Relaxed structures from a DFT study of these cases:
- bulk monoclinic (P21/c) Hf0.5Zr0.5O2; ordered alloy, clamped to the polar phase's lattice in its (001) plane, twofold axis a along the polar phase's long axis
- bulk fluorite-type CoSi2; stress-free
- a shorted capacitor of monoclinic (P21/c) Hf0.5Zr0.5O2 (001) between Si-ended CoSi2(001) electrodes; 8 cation planes thick, ordered alloy, clamped to the polar phase's lattice, twofold axis a along the polar phase's long axis, fluorite-type CoSi2 strained to fit the film, abrupt single-domain model

They can include metastable forms, forms that only their symmetry keeps from distorting, and reference structures, such as a clean host or a free molecule. Many lattices were held, and may come from another functional. Learned potentials proposed many of the starting structures, and made any amorphous part.

The film's bulk crystal (Hf0.5Zr0.5O2), relaxed in r2SCAN+rVV10 with the lattice of its (001) plane held:
{"group": "P-1", "cell": {"a": 5.035, "b": 5.245, "c": 5.249, "alpha": 89.88, "beta": 81.37, "gamma": 89.98}, "sites": [["Hf", "2i", 0.221, 0.9592, 0.2094], ["O", "2i", 0.0549, 0.2576, 0.9822], ["O", "2i", 0.0557, 0.2373, 0.4821], ["O", "2i", 0.4192, 0.6498, 0.329], ["O", "2i", 0.4222, 0.8515, 0.8309], ["Zr", "2i", 0.2236, 0.5422, 0.7105]]}

A periodic stack of film and electrode (6 Co, 8 Hf, 32 O, 16 Si and 8 Zr atoms), relaxed in r2SCAN+rVV10 with its third lattice vector free:
70
Lattice="0.0015 5.0351 0 -5.2453 0 0 2.4722 2.2049 31.7753" pbc="T T T"
O -3.712 3.96 0.541
O -1.327 0.943 0.979
O -4.009 1.325 1.394
O -1.548 3.319 1.812
Zr -2.854 4.866 2.318
Hf -0.222 2.063 2.698
O -4.26 3.657 3.13
O -1.326 0.521 3.664
O -3.909 0.977 3.979
O -0.963 2.852 4.56
Hf 0.215 4.501 4.944
Zr -2.413 1.651 5.341
O -3.574 3.31 5.701
O -1.286 5.131 6.322
O -4.016 0.59 6.591
O -1.741 2.393 7.25
Zr -2.884 4.076 7.577
Hf -0.25 1.221 7.982
O -4.385 2.909 8.308
O -1.371 4.721 8.963
O -3.94 5.217 9.215
O -0.927 1.993 9.871
Hf 0.183 3.682 10.196
Zr -2.429 0.828 10.601
O -3.571 2.511 10.929
O -1.296 4.313 11.587
O -4.025 4.806 11.856
O -1.738 1.592 12.478
Zr -2.897 3.252 12.837
Hf -0.279 5.436 13.234
O 0.898 2.049 13.618
O -1.4 3.924 14.2
O -3.983 4.38 14.515
O -1.049 1.243 15.05
Hf 0.159 2.837 15.48
Zr -2.453 5.067 15.861
O -3.761 1.579 16.366
O -1.302 3.571 16.786
O 1.262 3.953 17.199
O -1.594 5.97 17.639
Zr -2.872 2.434 18.19
Hf -0.226 4.746 18.414
O 1.1 6.125 19.124
O -1.457 3.425 19.293
Si 1.194 3.616 20.81
Si 1.436 6.27 20.834
Si -1.374 6.045 20.942
Si -1.303 3.646 20.979
Co -0.065 2.288 22.162
Co -2.756 4.793 22.182
Si -1.415 3.536 23.624
Si 1.21 3.543 23.612
Si -1.406 6.061 23.579
Si 1.21 6.056 23.626
Co -2.71 2.276 24.978
Co -0.117 4.807 24.98
Si -1.411 3.545 26.335
Si 1.206 3.538 26.346
Si 1.212 6.059 26.332
Si -1.42 6.058 26.378
Co -0.07 2.288 27.774
Co -2.759 4.792 27.795
Si -1.532 3.425 28.978
Si -1.443 6.065 29.013
Si 1.222 3.468 29.145
Si 0.99 5.849 29.122
O -1.373 3.661 30.661
O 1.321 5.998 30.832
Hf -2.612 2.352 31.543
Zr 0.033 4.666 31.763
